Relaxed point defects in MnPdGe (Pnma)

Each is one defect in a periodic cell, named by the atoms that it adds and removes. Nearby atoms may have rearranged, and its site needn't be the most stable one. Unless it was free, the lattice is the bulk crystal's, which may come from another functional.

One Mn vacancy (Ge32Mn31Pd32, net moment 3.7 μB), relaxed in r2SCAN:
95
Lattice="0 -7.8728 7.589 0 15.7456 0 -12.424 0 0" pbc="T T T"
Pd -10.27 2.996 0.441
Pd -10.27 14.718 0.441
Pd -4.058 2.946 0.474
Pd -10.291 6.893 0.475
Pd -4.075 6.889 0.473
Pd -10.291 10.821 0.475
Pd -4.075 10.825 0.473
Pd -4.058 14.768 0.474
Ge -1.497 -0.932 0.926
Ge -7.788 2.949 0.921
Ge -1.497 2.9 0.926
Ge -7.778 6.902 0.932
Ge -1.562 6.887 0.926
Ge -7.778 10.812 0.932
Ge -1.562 10.827 0.926
Ge -7.788 14.765 0.921
Mn -5.999 0.984 1.38
Mn -12.21 4.908 1.37
Mn -5.992 4.917 1.386
Mn -12.21 8.857 1.383
Mn -5.994 8.857 1.383
Mn -12.21 12.806 1.37
Mn -5.992 12.796 1.386
Mn -9.145 0.984 2.385
Mn -2.86 0.984 2.394
Mn -9.11 4.913 2.421
Mn -2.875 4.921 2.422
Mn -9.095 8.857 2.427
Mn -2.877 8.857 2.419
Mn -9.11 12.801 2.421
Mn -2.875 12.793 2.422
Ge -10.944 -0.948 2.795
Ge -10.944 2.916 2.795
Ge -4.63 -0.979 2.857
Ge -4.63 2.947 2.857
Ge -10.857 6.9 2.866
Ge -4.642 6.891 2.862
Ge -10.857 10.814 2.866
Ge -4.642 10.823 2.862
Pd -7.159 -0.982 3.31
Pd -0.99 -1.022 3.332
Pd -7.159 2.95 3.31
Pd -0.99 2.991 3.332
Pd -7.164 6.884 3.328
Pd -0.941 6.894 3.319
Pd -7.164 10.829 3.328
Pd -0.941 10.82 3.319
Pd -11.439 -2.931 4.237
Pd -11.439 4.899 4.237
Pd -5.235 -2.948 4.266
Pd -11.446 0.984 4.263
Pd -5.241 0.984 4.263
Pd -5.235 4.916 4.266
Pd -11.438 8.857 4.321
Pd -5.249 8.857 4.268
Ge -1.538 -2.978 4.748
Ge -7.751 -2.942 4.717
Ge -7.762 0.984 4.696
Ge -1.512 0.984 4.702
Ge -7.751 4.91 4.717
Ge -1.538 4.946 4.748
Ge -7.762 8.857 4.729
Ge -1.526 8.857 4.727
Mn -9.548 -0.978 5.148
Mn -9.548 2.947 5.148
Mn -9.54 -4.93 5.186
Mn -3.322 -4.926 5.183
Mn -3.316 -0.978 5.18
Mn -3.316 2.946 5.18
Mn -9.54 6.898 5.186
Mn -3.322 6.895 5.183
Mn -6.447 -4.922 6.215
Mn -0.214 -4.909 6.208
Mn -6.429 -0.976 6.209
Mn -0.225 -0.992 6.219
Mn -6.429 2.944 6.209
Mn -0.225 2.96 6.219
Mn -6.447 6.89 6.215
Mn -0.214 6.878 6.208
Ge -10.88 -2.931 6.628
Ge -10.896 0.984 6.648
Ge -10.88 4.9 6.628
Ge -4.681 -6.889 6.655
Ge -4.673 -2.96 6.657
Ge -4.672 0.984 6.653
Ge -4.673 4.929 6.657
Ge -10.987 -6.889 6.786
Pd -8.422 -6.889 7.112
Pd -2.153 -6.889 7.114
Pd -2.162 -2.967 7.141
Pd -8.347 -2.929 7.112
Pd -8.37 0.984 7.096
Pd -2.154 0.984 7.101
Pd -8.347 4.897 7.112
Pd -2.162 4.935 7.141

One Pd vacancy (Ge32Mn32Pd31, net moment 0.4 μB), relaxed in r2SCAN:
95
Lattice="0 -7.8728 7.589 0 15.7456 0 -12.424 0 0" pbc="T T T"
Pd -10.292 2.952 0.482
Pd -4.098 2.952 0.466
Pd -10.289 6.887 0.456
Pd -4.092 6.894 0.474
Pd -10.279 10.825 0.479
Pd -4.08 10.825 0.467
Pd -10.289 14.763 0.456
Pd -4.092 14.756 0.474
Ge -1.592 2.952 0.935
Ge -7.794 6.897 0.917
Ge -1.574 6.886 0.935
Ge -7.776 10.825 0.891
Ge -1.571 10.825 0.939
Ge -7.794 14.753 0.917
Ge -1.574 14.765 0.935
Ge -7.775 2.952 1.173
Mn -12.214 0.994 1.377
Mn -6.027 0.971 1.405
Mn -12.214 4.911 1.377
Mn -6.027 4.933 1.405
Mn -12.202 8.857 1.383
Mn -6.007 8.858 1.368
Mn -12.202 12.794 1.383
Mn -6.007 12.793 1.368
Mn -9.098 0.984 2.396
Mn -2.907 1.016 2.431
Mn -9.098 4.921 2.396
Mn -2.907 4.889 2.431
Mn -9.082 8.857 2.413
Mn -2.879 8.859 2.432
Mn -9.082 12.793 2.413
Mn -2.879 12.791 2.432
Ge -4.823 2.952 2.817
Ge -10.846 -0.97 2.85
Ge -4.664 -0.985 2.86
Ge -10.834 2.952 2.866
Ge -10.846 6.875 2.85
Ge -4.664 6.89 2.86
Ge -10.838 10.825 2.872
Ge -4.653 10.825 2.854
Pd -0.948 -0.98 3.324
Pd -7.201 -0.934 3.349
Pd -0.952 2.952 3.329
Pd -7.201 6.839 3.349
Pd -0.948 6.885 3.324
Pd -7.174 10.825 3.305
Pd -0.935 10.825 3.335
Pd -5.239 1.002 4.238
Pd -5.239 4.902 4.238
Pd -11.43 -2.936 4.265
Pd -5.248 -2.948 4.261
Pd -11.46 0.991 4.264
Pd -11.46 4.914 4.264
Pd -11.43 8.841 4.265
Pd -5.248 8.853 4.261
Ge -7.72 1.174 4.598
Ge -7.72 4.731 4.598
Ge -1.526 -2.952 4.732
Ge -7.746 -2.946 4.73
Ge -1.552 0.984 4.726
Ge -1.552 4.92 4.726
Ge -7.746 8.851 4.73
Ge -1.526 8.857 4.732
Mn -3.357 2.952 5.13
Mn -9.514 -4.921 5.197
Mn -3.333 -4.921 5.18
Mn -9.504 -0.966 5.185
Mn -3.32 -1 5.186
Mn -9.53 2.952 5.157
Mn -9.504 6.871 5.185
Mn -3.32 6.904 5.186
Mn -6.469 -4.921 6.227
Mn -0.224 -4.921 6.23
Mn -6.455 -0.957 6.194
Mn -0.219 -0.984 6.222
Mn -6.432 2.952 6.156
Mn -0.226 2.952 6.224
Mn -6.455 6.861 6.194
Mn -0.219 6.889 6.222
Ge -10.868 0.993 6.646
Ge -4.679 0.991 6.636
Ge -10.868 4.912 6.646
Ge -4.679 4.914 6.636
Ge -10.868 -6.881 6.655
Ge -4.702 -6.893 6.66
Ge -10.868 -2.96 6.655
Ge -4.702 -2.948 6.66
Pd -8.347 0.976 7.045
Pd -8.347 4.929 7.045
Pd -2.174 -6.892 7.121
Pd -2.174 -2.949 7.121
Pd -2.16 0.981 7.122
Pd -2.16 4.923 7.122
Pd -8.334 -6.825 7.151
Pd -8.334 -3.016 7.151

One Ge vacancy (Ge31Mn32Pd32, net moment 0.6 μB), relaxed in r2SCAN:
95
Lattice="0 -7.8728 7.589 0 15.7456 0 -12.424 0 0" pbc="T T T"
Pd -10.292 2.955 0.466
Pd -4.097 2.951 0.494
Pd -10.259 6.895 0.464
Pd -4.073 6.886 0.474
Pd -10.259 10.819 0.464
Pd -4.073 10.828 0.474
Pd -10.292 14.759 0.466
Pd -4.097 14.763 0.494
Ge -1.578 -0.98 0.945
Ge -1.578 2.948 0.945
Ge -7.764 6.925 0.875
Ge -1.561 6.884 0.936
Ge -7.764 10.789 0.875
Ge -1.561 10.83 0.936
Ge -7.787 -0.985 0.964
Ge -7.787 2.953 0.964
Mn -12.204 0.984 1.386
Mn -6.037 0.984 1.434
Mn -12.206 4.914 1.382
Mn -5.998 4.928 1.38
Mn -12.187 8.857 1.366
Mn -5.997 8.857 1.384
Mn -12.206 12.799 1.382
Mn -5.998 12.786 1.38
Mn -9.072 0.984 2.41
Mn -9.084 4.915 2.406
Mn -2.895 4.903 2.435
Mn -9.089 8.857 2.392
Mn -2.879 8.857 2.426
Mn -9.084 12.799 2.406
Mn -2.895 12.811 2.435
Mn -2.905 0.984 2.457
Ge -10.829 -0.985 2.862
Ge -4.712 -0.943 2.878
Ge -4.712 2.911 2.878
Ge -10.829 2.953 2.862
Ge -10.847 6.891 2.852
Ge -4.646 6.89 2.863
Ge -10.847 10.823 2.852
Ge -4.646 10.824 2.863
Pd -0.937 -0.976 3.334
Pd -0.937 2.944 3.334
Pd -7.171 6.882 3.292
Pd -0.95 6.885 3.331
Pd -7.171 10.831 3.292
Pd -0.95 10.829 3.331
Pd -7.265 -0.847 3.404
Pd -7.265 2.815 3.404
Pd -11.441 -2.95 4.26
Pd -5.238 -2.934 4.251
Pd -11.413 0.984 4.259
Pd -5.336 0.984 4.336
Pd -11.441 4.919 4.26
Pd -5.238 4.902 4.251
Pd -11.449 8.857 4.264
Pd -5.249 8.857 4.276
Ge -7.731 -2.926 4.69
Ge -1.534 -2.946 4.734
Ge -1.524 0.984 4.74
Ge -7.731 4.895 4.69
Ge -1.534 4.914 4.734
Ge -7.757 8.857 4.707
Ge -1.536 8.857 4.733
Mn -9.522 -4.908 5.177
Mn -3.326 -4.924 5.191
Mn -9.475 -0.959 5.188
Mn -3.333 -0.975 5.172
Mn -9.475 2.927 5.188
Mn -3.333 2.944 5.172
Mn -9.522 6.876 5.177
Mn -3.326 6.892 5.191
Mn -6.449 -4.911 6.207
Mn -0.232 -4.925 6.227
Mn -0.207 -0.976 6.226
Mn -6.444 -0.944 6.15
Mn -6.444 2.912 6.15
Mn -0.207 2.944 6.226
Mn -6.449 6.879 6.207
Mn -0.232 6.893 6.227
Ge -10.883 -6.889 6.65
Ge -4.675 -2.952 6.648
Ge -10.815 0.984 6.635
Ge -4.675 4.92 6.648
Ge -4.702 -6.889 6.676
Ge -10.882 -2.951 6.651
Ge -4.69 0.984 6.668
Ge -10.882 4.919 6.651
Pd -8.287 0.984 6.905
Pd -8.364 -6.889 7.11
Pd -2.175 -6.889 7.126
Pd -8.349 -2.955 7.101
Pd -2.158 -2.959 7.127
Pd -2.158 0.984 7.127
Pd -8.349 4.923 7.101
Pd -2.158 4.927 7.127
